Relaxed structures from a DFT study of O at the Σ11 (113)[1-10] symmetric tilt grain boundary in fcc Rh

They can include metastable forms and reference structures, such as a clean host or a free molecule. Learned potentials proposed many of the starting structures, and made any amorphous part.

A periodic cell (ORh168), relaxed in r2SCAN with the first 21 atoms held:
169
Lattice="9.4061 4.4566 0 0 8.9132 0 0 0 27.7499" pbc="T T T"
Rh 1.344 3.24 0
Rh 4.031 3.24 0
Rh 6.719 3.24 0
Rh 0 7.696 0
Rh 2.687 7.696 0
Rh 5.375 7.696 0
Rh 8.062 7.696 0
Rh 0 1.211 1.266
Rh 1.344 5.667 1.266
Rh 4.031 5.668 1.266
Rh 6.719 5.668 1.266
Rh 2.687 10.124 1.266
Rh 5.375 10.124 1.266
Rh 8.062 10.124 1.266
Rh 0 1.211 26.484
Rh 1.344 5.667 26.484
Rh 4.031 5.668 26.484
Rh 6.719 5.668 26.484
Rh 2.687 10.124 26.484
Rh 5.375 10.124 26.484
Rh 8.062 10.124 26.484
Rh 2.686 3.651 2.321
Rh 5.373 3.652 2.321
Rh 1.34 8.107 2.319
Rh 4.031 8.107 2.319
Rh 6.721 8.107 2.313
Rh 9.405 8.109 2.321
Rh 8.056 12.564 2.313
Rh 1.343 1.633 3.499
Rh 2.686 6.087 3.498
Rh 5.375 6.091 3.499
Rh 8.062 6.093 3.501
Rh 4.031 10.547 3.499
Rh 6.718 10.549 3.501
Rh 9.405 10.547 3.499
Rh 1.342 4.058 4.636
Rh 4.031 4.058 4.636
Rh 6.716 4.062 4.639
Rh 2.686 8.51 4.624
Rh 5.383 8.514 4.622
Rh 8.062 8.518 4.639
Rh 9.395 12.97 4.622
Rh 2.685 2.031 5.777
Rh 1.337 6.485 5.772
Rh 4.034 6.485 5.772
Rh 6.716 6.497 5.783
Rh 9.399 6.494 5.777
Rh 5.378 10.951 5.777
Rh 8.06 10.954 5.783
Rh 2.686 4.457 6.92
Rh 5.38 4.478 6.928
Rh 8.054 4.478 6.922
Rh 1.319 8.916 6.881
Rh 4.053 8.916 6.882
Rh 6.723 8.935 6.922
Rh 9.398 8.934 6.928
Rh 2.687 6.871 8.039
Rh 1.333 2.452 8.066
Rh 4.04 2.451 8.066
Rh 5.385 6.92 8.074
Rh 8.065 6.906 8.079
Rh 6.715 11.363 8.079
Rh 9.394 11.378 8.073
Rh 2.686 9.219 9.014
Rh 1.316 4.922 9.199
Rh 4.055 4.922 9.199
Rh 6.715 4.883 9.226
Rh 9.391 4.879 9.224
Rh 5.387 9.335 9.223
Rh 8.063 9.34 9.226
Rh 2.685 3.108 10.327
Rh 5.384 2.849 10.368
Rh 1.332 7.307 10.38
Rh 4.039 7.308 10.38
Rh 6.717 7.299 10.371
Rh 9.393 7.307 10.369
Rh 8.06 11.757 10.371
O 2.687 10.142 10.698
Rh 0.014 5.266 11.56
Rh 2.686 5.339 11.585
Rh 5.359 5.266 11.56
Rh 8 5.264 11.568
Rh 6.779 9.721 11.567
Rh 1.129 0.769 11.721
Rh 4.244 9.683 11.723
Rh 6.698 3.24 12.632
Rh 1.344 3.268 12.638
Rh 4.026 3.268 12.638
Rh 2.685 7.726 12.643
Rh 8.078 7.697 12.633
Rh 5.421 7.659 12.652
Rh 9.356 12.116 12.652
Rh 1.339 5.685 13.904
Rh 4.031 5.685 13.904
Rh 6.715 5.667 13.914
Rh 8.06 10.122 13.913
Rh 2.684 10.157 13.927
Rh 9.372 5.692 13.955
Rh 5.402 10.148 13.957
Rh 1.34 3.265 15.173
Rh 4.029 3.265 15.172
Rh 6.719 3.258 15.173
Rh 2.684 7.72 15.168
Rh 5.378 7.717 15.175
Rh 8.056 7.715 15.174
Rh 9.397 12.173 15.175
Rh 1.339 0.821 16.235
Rh 0 5.276 16.233
Rh 2.686 5.279 16.228
Rh 5.372 5.276 16.233
Rh 8.052 5.275 16.244
Rh 4.033 9.733 16.235
Rh 6.728 9.732 16.244
Rh 2.686 2.843 17.409
Rh 5.372 2.842 17.41
Rh 1.343 7.295 17.406
Rh 4.028 7.295 17.406
Rh 6.716 7.296 17.414
Rh 9.404 7.298 17.411
Rh 8.061 11.752 17.413
Rh 1.343 4.873 18.546
Rh 4.029 4.873 18.547
Rh 9.405 4.872 18.547
Rh 2.686 9.329 18.543
Rh 5.372 9.329 18.546
Rh 6.714 4.869 18.552
Rh 8.062 9.326 18.553
Rh 1.343 2.441 19.687
Rh 4.03 2.441 19.687
Rh 0 6.897 19.688
Rh 2.687 6.898 19.687
Rh 5.373 6.898 19.688
Rh 8.061 6.896 19.689
Rh 6.718 11.353 19.689
Rh 0 4.464 20.833
Rh 2.686 4.464 20.831
Rh 5.372 4.463 20.833
Rh 8.06 4.463 20.833
Rh 1.342 8.92 20.831
Rh 4.029 8.921 20.831
Rh 6.717 8.92 20.832
Rh 2.685 2.03 21.974
Rh 1.341 6.487 21.974
Rh 4.028 6.487 21.974
Rh 6.716 6.486 21.974
Rh 9.404 6.487 21.974
Rh 5.372 10.943 21.974
Rh 8.06 10.943 21.975
Rh 1.343 4.056 23.116
Rh 4.029 4.056 23.117
Rh 6.717 4.055 23.117
Rh 2.686 8.512 23.116
Rh 5.373 8.512 23.116
Rh 8.061 8.512 23.117
Rh 9.405 12.969 23.116
Rh 1.342 1.63 24.252
Rh 2.686 6.088 24.252
Rh 5.373 6.087 24.252
Rh 8.061 6.087 24.252
Rh 4.03 10.543 24.252
Rh 6.717 10.543 24.252
Rh 9.405 10.544 24.252
Rh 2.685 3.648 25.431
Rh 5.373 3.649 25.431
Rh 1.341 8.106 25.431
Rh 4.029 8.106 25.431
Rh 6.716 8.106 25.43
Rh 9.404 8.106 25.431
Rh 8.06 12.562 25.431

A periodic cell (ORh167), relaxed in r2SCAN with the first 21 atoms held:
168
Lattice="9.4061 4.4566 0 0 8.9132 0 0 0 27.7499" pbc="T T T"
Rh 1.344 3.24 0
Rh 4.031 3.24 0
Rh 6.719 3.24 0
Rh 0 7.696 0
Rh 2.687 7.696 0
Rh 5.375 7.696 0
Rh 8.062 7.696 0
Rh 0 1.211 1.266
Rh 1.344 5.667 1.266
Rh 4.031 5.668 1.266
Rh 6.719 5.668 1.266
Rh 2.687 10.124 1.266
Rh 5.375 10.124 1.266
Rh 8.062 10.124 1.266
Rh 0 1.211 26.484
Rh 1.344 5.667 26.484
Rh 4.031 5.668 26.484
Rh 6.719 5.668 26.484
Rh 2.687 10.124 26.484
Rh 5.375 10.124 26.484
Rh 8.062 10.124 26.484
Rh 0.001 3.653 2.326
Rh 2.689 3.653 2.326
Rh 5.376 3.653 2.328
Rh 1.345 8.108 2.326
Rh 4.033 8.108 2.327
Rh 6.719 8.11 2.329
Rh 8.063 12.565 2.327
Rh 1.347 1.634 3.506
Rh 0.003 6.09 3.509
Rh 2.692 6.091 3.51
Rh 5.38 6.091 3.51
Rh 8.065 6.091 3.509
Rh 4.035 10.548 3.507
Rh 6.72 10.548 3.51
Rh 1.349 4.059 4.648
Rh 4.037 4.061 4.646
Rh 6.724 4.061 4.648
Rh 0.005 8.515 4.645
Rh 2.692 8.516 4.645
Rh 5.378 8.517 4.646
Rh 8.066 8.518 4.647
Rh 0.008 2.036 5.788
Rh 2.693 2.037 5.79
Rh 1.35 6.494 5.795
Rh 4.04 6.493 5.796
Rh 6.73 6.497 5.805
Rh 8.066 10.95 5.792
Rh 5.375 10.953 5.802
Rh 0.008 4.47 6.939
Rh 2.697 4.472 6.94
Rh 5.386 4.473 6.942
Rh 8.073 4.472 6.935
Rh 1.353 8.929 6.939
Rh 4.036 8.929 6.938
Rh 6.723 8.929 6.94
Rh 1.359 2.451 8.085
Rh 4.043 2.451 8.085
Rh 0.01 6.906 8.08
Rh 2.703 6.908 8.086
Rh 5.388 6.907 8.09
Rh 8.072 6.906 8.084
Rh 6.727 11.363 8.084
Rh 0.017 0.434 9.226
Rh 1.365 4.884 9.239
Rh 4.046 4.878 9.235
Rh 6.734 4.878 9.237
Rh 2.694 9.348 9.233
Rh 5.378 9.327 9.238
Rh 8.069 9.339 9.229
Rh 0.036 2.846 10.354
Rh 5.377 2.847 10.368
Rh 2.677 2.855 10.388
Rh 1.356 7.314 10.369
Rh 4.049 7.311 10.375
Rh 6.759 7.312 10.393
Rh 8.07 11.773 10.361
Rh 2.712 5.283 11.524
Rh 8.093 5.306 11.545
Rh 6.718 9.749 11.545
Rh 9.402 9.784 11.476
Rh 1.354 0.862 11.566
Rh 5.387 5.288 11.551
Rh 4.019 9.75 11.555
Rh 4.016 3.26 12.597
Rh 6.718 3.278 12.605
Rh 2.691 7.726 12.611
Rh 5.425 7.724 12.611
Rh 8.222 7.769 12.642
Rh 9.4 12.197 12.606
O 0.811 3.812 13.229
Rh 1.311 5.678 13.809
Rh 9.378 5.605 13.891
Rh 4.02 5.666 13.859
Rh 6.712 5.684 13.873
Rh 2.688 10.117 13.864
Rh 5.367 10.132 13.873
Rh 8.025 10.164 13.876
Rh 1.303 3.172 15.038
Rh 4 3.237 15.12
Rh 6.693 3.249 15.141
Rh 2.659 7.669 15.131
Rh 5.354 7.7 15.137
Rh 9.385 12.147 15.145
Rh 8.023 7.679 15.16
Rh 1.337 0.798 16.188
Rh 2.673 5.255 16.195
Rh 5.355 5.262 16.192
Rh 8.046 5.257 16.214
Rh 4.016 9.723 16.2
Rh 6.696 9.72 16.198
Rh 9.384 9.715 16.198
Rh 2.652 2.827 17.352
Rh 5.348 2.824 17.376
Rh 1.326 7.277 17.373
Rh 4.007 7.281 17.371
Rh 6.696 7.277 17.384
Rh 9.399 7.279 17.378
Rh 8.043 11.735 17.38
Rh 6.699 4.849 18.517
Rh 1.328 4.854 18.511
Rh 4.01 4.85 18.509
Rh 9.394 4.851 18.52
Rh 2.673 9.313 18.514
Rh 5.356 9.309 18.517
Rh 8.048 9.309 18.513
Rh 1.336 2.427 19.656
Rh 4.021 2.425 19.666
Rh 2.675 6.883 19.661
Rh 5.36 6.881 19.663
Rh 8.053 6.882 19.656
Rh 6.706 11.337 19.662
Rh 9.394 11.339 19.663
Rh 2.677 4.452 20.807
Rh 5.361 4.452 20.806
Rh 8.051 4.451 20.809
Rh 1.333 8.908 20.809
Rh 4.02 8.908 20.81
Rh 6.708 8.907 20.805
Rh 9.396 8.909 20.808
Rh 2.676 2.02 21.954
Rh 1.334 6.477 21.955
Rh 4.021 6.476 21.957
Rh 6.71 6.477 21.953
Rh 9.397 6.477 21.953
Rh 5.364 10.933 21.955
Rh 8.052 10.933 21.956
Rh 1.336 4.048 23.1
Rh 4.024 4.048 23.101
Rh 6.712 4.049 23.101
Rh 2.681 8.504 23.102
Rh 5.368 8.504 23.102
Rh 8.055 8.505 23.1
Rh 9.399 12.962 23.102
Rh 1.339 1.625 24.241
Rh 2.682 6.081 24.242
Rh 5.37 6.081 24.243
Rh 8.058 6.082 24.24
Rh 4.026 10.538 24.242
Rh 6.712 10.538 24.239
Rh 9.401 10.538 24.241
Rh 2.683 3.647 25.423
Rh 5.37 3.647 25.423
Rh 1.339 8.104 25.423
Rh 4.027 8.103 25.424
Rh 6.715 8.104 25.422
Rh 9.401 8.104 25.423
Rh 8.057 12.56 25.422

A slab (ORh168), relaxed in r2SCAN with the first 21 atoms held:
169
Lattice="9.4061 4.4566 0 0 8.9132 0 0 0 39.15" pbc="T T F"
Rh 1.341 5.662 18.885
Rh 4.028 5.662 18.885
Rh 6.716 5.662 18.885
Rh 9.403 5.662 18.885
Rh 2.685 10.119 18.885
Rh 5.372 10.119 18.885
Rh 8.059 10.119 18.885
Rh 1.341 3.236 20.149
Rh 4.028 3.236 20.149
Rh 6.716 3.236 20.149
Rh 2.685 7.693 20.149
Rh 5.372 7.693 20.149
Rh 8.059 7.693 20.149
Rh 9.403 12.149 20.149
Rh 1.341 5.663 21.413
Rh 4.028 5.664 21.413
Rh 6.716 5.664 21.413
Rh 9.403 5.664 21.413
Rh 2.685 10.12 21.413
Rh 5.372 10.12 21.413
Rh 8.059 10.12 21.413
Rh 1.339 5.7 6.477
Rh 4.027 5.7 6.477
Rh 6.714 5.7 6.477
Rh 9.402 5.7 6.477
Rh 2.683 10.157 6.477
Rh 5.37 10.157 6.477
Rh 8.058 10.157 6.477
Rh 1.341 3.256 7.44
Rh 4.028 3.255 7.44
Rh 6.716 3.255 7.44
Rh 2.685 7.712 7.44
Rh 5.372 7.712 7.44
Rh 8.06 7.712 7.44
Rh 9.403 12.169 7.439
Rh 1.34 0.791 8.646
Rh 2.684 5.247 8.646
Rh 5.371 5.247 8.646
Rh 8.059 5.247 8.646
Rh 4.028 9.704 8.646
Rh 6.715 9.704 8.646
Rh 9.403 9.704 8.646
Rh 2.684 2.836 9.775
Rh 5.371 2.835 9.775
Rh 1.34 7.292 9.775
Rh 4.027 7.292 9.775
Rh 6.715 7.292 9.775
Rh 9.402 7.292 9.775
Rh 8.059 11.749 9.775
Rh 1.341 4.864 10.912
Rh 4.028 4.864 10.912
Rh 6.716 4.864 10.912
Rh 9.403 4.864 10.912
Rh 2.684 9.321 10.912
Rh 5.372 9.321 10.912
Rh 8.059 9.321 10.912
Rh 1.34 2.433 12.052
Rh 4.027 2.433 12.052
Rh 2.683 6.89 12.052
Rh 5.371 6.889 12.052
Rh 8.058 6.889 12.052
Rh 6.715 11.346 12.052
Rh 9.402 11.346 12.052
Rh 2.683 4.458 13.216
Rh 5.371 4.458 13.216
Rh 8.058 4.458 13.217
Rh 1.339 8.914 13.216
Rh 4.027 8.914 13.216
Rh 6.714 8.914 13.217
Rh 9.402 8.914 13.216
Rh 2.683 2.026 14.351
Rh 1.339 6.482 14.351
Rh 4.027 6.482 14.351
Rh 6.714 6.482 14.351
Rh 9.402 6.482 14.351
Rh 5.37 10.939 14.351
Rh 8.058 10.939 14.351
Rh 1.34 4.048 15.504
Rh 4.027 4.048 15.504
Rh 6.715 4.048 15.504
Rh 2.684 8.505 15.504
Rh 5.371 8.505 15.504
Rh 8.059 8.505 15.504
Rh 9.402 12.961 15.504
Rh 1.34 1.623 16.642
Rh 2.684 6.08 16.642
Rh 5.371 6.08 16.642
Rh 8.059 6.08 16.642
Rh 4.027 10.537 16.642
Rh 6.715 10.536 16.642
Rh 9.402 10.536 16.642
Rh 2.684 3.644 17.821
Rh 5.371 3.643 17.821
Rh 1.34 8.1 17.821
Rh 4.027 8.1 17.821
Rh 6.715 8.1 17.821
Rh 9.402 8.1 17.821
Rh 8.058 12.557 17.821
Rh 2.683 3.646 22.473
Rh 5.37 3.646 22.473
Rh 1.339 8.101 22.474
Rh 4.027 8.102 22.475
Rh 6.714 8.102 22.473
Rh 9.402 8.103 22.473
Rh 8.058 12.558 22.473
Rh 1.34 1.626 23.656
Rh 2.684 6.083 23.657
Rh 5.374 6.083 23.659
Rh 8.059 6.082 23.655
Rh 4.028 10.539 23.656
Rh 6.715 10.539 23.655
Rh 9.4 10.54 23.659
Rh 1.341 4.053 24.797
Rh 4.026 4.052 24.798
Rh 6.714 4.05 24.794
Rh 2.683 8.51 24.8
Rh 5.371 8.509 24.797
Rh 8.059 8.507 24.794
Rh 9.403 12.966 24.798
Rh 0.002 2.029 25.939
Rh 2.683 2.028 25.937
Rh 1.34 6.486 25.937
Rh 4.026 6.486 25.937
Rh 6.715 6.483 25.935
Rh 5.365 10.942 25.939
Rh 8.057 10.94 25.936
Rh 2.683 4.459 27.098
Rh 5.371 4.459 27.095
Rh 8.06 4.459 27.096
Rh 1.341 8.92 27.101
Rh 4.026 8.919 27.101
Rh 6.713 8.915 27.096
Rh 9.402 8.916 27.095
Rh 2.684 6.893 28.243
Rh 5.372 6.889 28.239
Rh 8.046 6.888 28.223
Rh 6.728 11.344 28.223
Rh 9.403 11.346 28.24
Rh 1.334 2.438 28.252
Rh 4.034 2.438 28.252
Rh 1.338 4.862 29.372
Rh 4.029 4.863 29.372
Rh 6.713 4.856 29.369
Rh 9.394 4.868 29.369
Rh 2.684 9.325 29.375
Rh 5.38 9.325 29.369
Rh 8.062 9.312 29.369
Rh 0.002 2.822 30.525
Rh 2.685 2.823 30.507
Rh 5.366 2.822 30.523
Rh 1.337 7.283 30.512
Rh 4.031 7.284 30.511
Rh 6.717 7.274 30.507
Rh 8.056 11.73 30.508
Rh 1.331 0.828 31.684
Rh 0.008 5.267 31.708
Rh 2.685 5.31 31.652
Rh 5.362 5.267 31.707
Rh 8.058 5.279 31.709
Rh 4.038 9.74 31.684
Rh 6.718 9.735 31.711
Rh 6.711 3.271 32.675
Rh 2.683 7.734 32.682
Rh 5.371 7.726 32.679
Rh 8.062 7.727 32.675
Rh 9.401 12.182 32.679
Rh 1.286 3.265 32.799
Rh 4.082 3.262 32.798
O 2.685 3.156 34.031

A slab (ORh168), relaxed in r2SCAN with the first 21 atoms held:
169
Lattice="9.4061 4.4566 0 0 8.9132 0 0 0 39.15" pbc="T T F"
Rh 1.341 5.662 18.885
Rh 4.028 5.662 18.885
Rh 6.716 5.662 18.885
Rh 9.403 5.662 18.885
Rh 2.685 10.119 18.885
Rh 5.372 10.119 18.885
Rh 8.059 10.119 18.885
Rh 1.341 3.236 20.149
Rh 4.028 3.236 20.149
Rh 6.716 3.236 20.149
Rh 2.685 7.693 20.149
Rh 5.372 7.693 20.149
Rh 8.059 7.693 20.149
Rh 9.403 12.149 20.149
Rh 1.341 5.663 21.413
Rh 4.028 5.664 21.413
Rh 6.716 5.664 21.413
Rh 9.403 5.664 21.413
Rh 2.685 10.12 21.413
Rh 5.372 10.12 21.413
Rh 8.059 10.12 21.413
O 1.34 2.273 5.593
Rh 9.341 5.655 6.408
Rh 2.744 10.112 6.41
Rh 4.033 5.711 6.475
Rh 6.713 5.705 6.479
Rh 1.34 5.76 6.46
Rh 5.374 10.161 6.479
Rh 8.052 10.168 6.475
Rh 1.341 3.299 7.361
Rh 5.365 7.72 7.449
Rh 4.072 3.267 7.476
Rh 6.724 3.263 7.45
Rh 2.694 7.725 7.459
Rh 8.016 7.724 7.476
Rh 9.393 12.182 7.458
Rh 0.002 5.244 8.628
Rh 2.678 5.244 8.628
Rh 8.07 5.264 8.649
Rh 4.016 9.72 8.649
Rh 1.341 0.779 8.671
Rh 5.374 5.255 8.655
Rh 6.712 9.713 8.656
Rh 0.004 2.84 9.763
Rh 2.677 2.84 9.763
Rh 5.376 2.836 9.791
Rh 1.34 7.289 9.782
Rh 4.027 7.295 9.78
Rh 6.71 7.292 9.792
Rh 8.06 11.752 9.78
Rh 1.341 4.864 10.91
Rh 4.023 4.87 10.912
Rh 6.709 4.865 10.929
Rh 9.399 4.869 10.915
Rh 2.688 9.326 10.915
Rh 5.379 9.322 10.929
Rh 8.065 9.326 10.912
Rh 1.34 2.436 12.05
Rh 4.026 2.438 12.054
Rh 2.682 6.893 12.054
Rh 5.368 6.893 12.057
Rh 8.059 6.894 12.054
Rh 6.717 11.349 12.057
Rh 9.404 11.349 12.055
Rh 2.682 4.46 13.217
Rh 5.37 4.459 13.218
Rh 8.062 4.461 13.218
Rh 1.34 8.917 13.218
Rh 4.023 8.917 13.217
Rh 6.715 8.916 13.218
Rh 9.403 8.917 13.217
Rh 2.682 2.029 14.352
Rh 1.339 6.485 14.354
Rh 4.026 6.485 14.353
Rh 6.716 6.485 14.354
Rh 9.403 6.485 14.352
Rh 5.369 10.941 14.354
Rh 8.059 10.942 14.353
Rh 1.34 4.049 15.505
Rh 6.715 4.049 15.506
Rh 4.028 4.051 15.503
Rh 2.683 8.507 15.505
Rh 5.371 8.505 15.506
Rh 8.058 8.508 15.503
Rh 9.402 12.964 15.506
Rh 1.34 1.625 16.644
Rh 2.684 6.081 16.643
Rh 5.372 6.081 16.642
Rh 8.058 6.082 16.642
Rh 4.028 10.539 16.642
Rh 6.714 10.538 16.641
Rh 9.402 10.537 16.643
Rh 2.683 3.644 17.823
Rh 5.37 3.645 17.823
Rh 1.34 8.101 17.823
Rh 4.028 8.101 17.821
Rh 6.716 8.101 17.822
Rh 9.402 8.101 17.823
Rh 8.059 12.558 17.821
Rh 2.683 3.645 22.472
Rh 5.37 3.646 22.472
Rh 1.34 8.102 22.473
Rh 4.027 8.102 22.472
Rh 6.715 8.102 22.473
Rh 9.402 8.102 22.472
Rh 8.058 12.559 22.472
Rh 1.34 1.627 23.655
Rh 2.684 6.083 23.654
Rh 5.371 6.083 23.654
Rh 8.059 6.083 23.655
Rh 4.027 10.54 23.655
Rh 6.715 10.54 23.654
Rh 9.402 10.54 23.654
Rh 1.34 4.053 24.796
Rh 4.027 4.053 24.796
Rh 6.715 4.053 24.796
Rh 2.683 8.51 24.796
Rh 5.371 8.51 24.796
Rh 8.058 8.51 24.796
Rh 9.402 12.967 24.796
Rh 2.683 2.03 25.934
Rh 1.339 6.486 25.934
Rh 4.027 6.486 25.934
Rh 6.714 6.486 25.934
Rh 9.402 6.486 25.934
Rh 5.37 10.943 25.934
Rh 8.058 10.943 25.934
Rh 2.683 4.462 27.095
Rh 5.371 4.462 27.095
Rh 8.058 4.462 27.095
Rh 1.339 8.919 27.095
Rh 4.027 8.919 27.095
Rh 6.714 8.919 27.095
Rh 9.402 8.919 27.095
Rh 1.34 2.438 28.238
Rh 4.028 2.438 28.238
Rh 2.684 6.894 28.238
Rh 5.372 6.894 28.238
Rh 8.059 6.894 28.238
Rh 6.715 11.351 28.238
Rh 9.403 11.351 28.238
Rh 1.34 4.866 29.369
Rh 4.028 4.866 29.369
Rh 6.715 4.866 29.369
Rh 9.402 4.866 29.369
Rh 2.684 9.322 29.369
Rh 5.371 9.322 29.369
Rh 8.059 9.322 29.369
Rh 2.684 2.821 30.502
Rh 5.371 2.821 30.502
Rh 1.34 7.278 30.502
Rh 4.027 7.278 30.502
Rh 6.715 7.278 30.502
Rh 9.402 7.278 30.502
Rh 8.059 11.735 30.502
Rh 1.341 0.829 31.706
Rh 2.685 5.285 31.706
Rh 5.372 5.285 31.706
Rh 8.06 5.285 31.706
Rh 4.029 9.742 31.706
Rh 6.716 9.742 31.706
Rh 9.403 9.742 31.706
Rh 1.339 3.275 32.67
Rh 4.027 3.275 32.67
Rh 6.714 3.275 32.67
Rh 2.683 7.732 32.67
Rh 5.37 7.732 32.67
Rh 8.058 7.732 32.67
Rh 9.402 12.188 32.67

A slab (ORh168), relaxed in r2SCAN with the first 21 atoms held:
169
Lattice="9.4061 4.4566 0 0 8.9132 0 0 0 39.15" pbc="T T F"
Rh 1.341 5.662 18.885
Rh 4.028 5.662 18.885
Rh 6.716 5.662 18.885
Rh 9.403 5.662 18.885
Rh 2.685 10.119 18.885
Rh 5.372 10.119 18.885
Rh 8.059 10.119 18.885
Rh 1.341 3.236 20.149
Rh 4.028 3.236 20.149
Rh 6.716 3.236 20.149
Rh 2.685 7.693 20.149
Rh 5.372 7.693 20.149
Rh 8.059 7.693 20.149
Rh 9.403 12.149 20.149
Rh 1.341 5.663 21.413
Rh 4.028 5.664 21.413
Rh 6.716 5.664 21.413
Rh 9.403 5.664 21.413
Rh 2.685 10.12 21.413
Rh 5.372 10.12 21.413
Rh 8.059 10.12 21.413
O 2.685 3.118 5.92
Rh 6.706 5.701 6.482
Rh 9.341 5.651 6.463
Rh 1.327 5.781 6.474
Rh 4.04 5.781 6.474
Rh 2.683 10.104 6.473
Rh 5.431 10.108 6.463
Rh 8.067 10.158 6.482
Rh 6.712 3.247 7.446
Rh 1.309 3.276 7.371
Rh 4.06 3.276 7.373
Rh 5.38 7.719 7.448
Rh 8.064 7.704 7.446
Rh 2.685 7.752 7.426
Rh 9.395 12.175 7.448
Rh 0.008 5.235 8.647
Rh 5.359 5.236 8.647
Rh 2.683 5.254 8.648
Rh 1.333 0.793 8.663
Rh 8.054 5.243 8.653
Rh 4.034 9.704 8.663
Rh 6.719 9.7 8.653
Rh 0.001 2.84 9.758
Rh 2.684 2.833 9.783
Rh 5.366 2.839 9.758
Rh 1.342 7.296 9.769
Rh 4.025 7.295 9.77
Rh 6.715 7.287 9.783
Rh 8.058 11.743 9.783
Rh 1.341 4.865 10.91
Rh 4.027 4.865 10.911
Rh 6.71 4.861 10.915
Rh 9.397 4.869 10.912
Rh 2.684 9.325 10.915
Rh 5.377 9.325 10.912
Rh 8.064 9.318 10.915
Rh 1.334 2.434 12.048
Rh 4.033 2.435 12.048
Rh 2.683 6.888 12.051
Rh 5.37 6.889 12.052
Rh 8.048 6.886 12.068
Rh 6.724 11.342 12.069
Rh 9.403 11.346 12.052
Rh 2.683 4.458 13.215
Rh 5.37 4.455 13.219
Rh 8.059 4.456 13.219
Rh 1.34 8.915 13.214
Rh 4.026 8.915 13.214
Rh 6.713 8.913 13.219
Rh 9.402 8.911 13.219
Rh 2.683 2.027 14.349
Rh 1.34 6.483 14.35
Rh 4.026 6.483 14.349
Rh 6.713 6.481 14.354
Rh 9.405 6.483 14.351
Rh 5.367 10.939 14.351
Rh 8.058 10.938 14.354
Rh 1.341 4.048 15.504
Rh 4.026 4.049 15.504
Rh 6.714 4.047 15.508
Rh 2.683 8.506 15.503
Rh 5.37 8.505 15.505
Rh 8.059 8.503 15.508
Rh 9.402 12.962 15.505
Rh 1.34 1.623 16.642
Rh 2.684 6.08 16.641
Rh 5.373 6.08 16.639
Rh 8.059 6.079 16.643
Rh 4.027 10.537 16.642
Rh 6.715 10.535 16.643
Rh 9.4 10.537 16.639
Rh 2.684 3.645 17.822
Rh 5.37 3.644 17.822
Rh 1.34 8.1 17.821
Rh 4.027 8.1 17.821
Rh 6.715 8.1 17.823
Rh 9.403 8.101 17.822
Rh 8.059 12.556 17.823
Rh 2.683 3.645 22.473
Rh 5.37 3.645 22.473
Rh 1.34 8.102 22.473
Rh 4.027 8.102 22.474
Rh 6.715 8.102 22.473
Rh 9.402 8.102 22.473
Rh 8.058 12.559 22.473
Rh 1.34 1.626 23.655
Rh 2.684 6.083 23.656
Rh 5.371 6.082 23.655
Rh 8.059 6.083 23.655
Rh 4.027 10.539 23.655
Rh 6.715 10.539 23.655
Rh 9.402 10.539 23.655
Rh 1.34 4.053 24.798
Rh 4.027 4.052 24.798
Rh 6.715 4.052 24.797
Rh 2.683 8.509 24.798
Rh 5.371 8.509 24.797
Rh 8.058 8.509 24.797
Rh 9.402 12.966 24.797
Rh 2.683 2.028 25.936
Rh 1.339 6.485 25.935
Rh 4.027 6.485 25.935
Rh 6.714 6.485 25.935
Rh 9.402 6.485 25.935
Rh 5.37 10.941 25.936
Rh 8.058 10.941 25.935
Rh 2.683 4.46 27.097
Rh 5.371 4.46 27.096
Rh 8.058 4.46 27.096
Rh 1.339 8.917 27.097
Rh 4.027 8.917 27.097
Rh 6.714 8.917 27.096
Rh 9.402 8.917 27.097
Rh 1.34 2.436 28.241
Rh 4.028 2.436 28.241
Rh 2.684 6.892 28.241
Rh 5.372 6.892 28.241
Rh 8.059 6.892 28.241
Rh 6.715 11.349 28.241
Rh 9.403 11.349 28.241
Rh 1.34 4.864 29.371
Rh 4.028 4.864 29.371
Rh 6.715 4.864 29.371
Rh 9.402 4.864 29.371
Rh 2.684 9.32 29.371
Rh 5.371 9.32 29.371
Rh 8.059 9.32 29.371
Rh 2.684 2.819 30.505
Rh 5.371 2.819 30.505
Rh 1.34 7.276 30.505
Rh 4.028 7.276 30.505
Rh 6.715 7.276 30.505
Rh 9.402 7.276 30.505
Rh 8.059 11.732 30.505
Rh 1.341 0.826 31.71
Rh 2.685 5.283 31.71
Rh 5.372 5.283 31.71
Rh 8.06 5.283 31.71
Rh 4.029 9.739 31.71
Rh 6.716 9.739 31.71
Rh 9.403 9.739 31.71
Rh 1.339 3.272 32.673
Rh 4.027 3.273 32.673
Rh 6.714 3.273 32.673
Rh 2.683 7.729 32.673
Rh 5.37 7.729 32.673
Rh 8.058 7.729 32.673
Rh 9.402 12.186 32.673
